Relaxed crystal structures

PbGe3Se4 (Pmc21), relaxed in r2SCAN+rVV10:
{"group": "Pmc2_1", "cell": {"a": 3.94, "b": 8.955, "c": 11.275}, "sites": [["Pb", "2a", 0, 0.1797, 0], ["Ge", "2a", 0, 0.3197, 0.4692], ["Ge", "2b", 0.5, 0.0602, 0.2309], ["Ge", "2b", 0.5, 0.4308, 0.7372], ["Se", "2a", 0, 0.1228, 0.7434], ["Se", "2a", 0, 0.3787, 0.2474], ["Se", "2b", 0.5, 0.1291, 0.4466], ["Se", "2b", 0.5, 0.4022, 0.9584]]}

PbGe3Se4 (Pmn21), relaxed in r2SCAN+rVV10:
{"group": "Pmn2_1", "cell": {"a": 7.831, "b": 4.546, "c": 11.229}, "sites": [["Pb", "2a", 0, 0.1591, 0], ["Ge", "2a", 0, 0.8963, 0.4708], ["Ge", "4b", 0.247, 0.6219, 0.7299], ["Se", "2a", 0, 0.2603, 0.7429], ["Se", "2a", 0, 0.7518, 0.2468], ["Se", "4b", 0.24, 0.2697, 0.449]]}
